Relaxed structures from a DFT study of the gas-phase abstraction Al(CH3)2Cl + SiCl3 → Al(CH3)2 + SiCl4

They can include metastable forms and fragments. Learned potentials proposed many of the starting structures.

The reactants' complex (1 Al, 2 C, 4 Cl, 6 H and 1 Si atoms, doublet), relaxed in ωB97X-D3(BJ):
14
pbc="F F F"
Al -0.66 0.274 -0.024
C -0.177 0.782 -1.834
H 0.41 -0.006 -2.333
H 0.414 1.712 -1.855
H -1.079 0.955 -2.446
C -1.322 1.435 1.382
H -1.301 0.94 2.366
H -0.733 2.365 1.456
H -2.368 1.73 1.187
Cl -1.31 -1.798 0.153
Cl 1.611 -0.269 0.918
Si 1.515 -2.374 0.646
Cl 3.128 -3.05 1.714
Cl 1.873 -2.696 -1.33
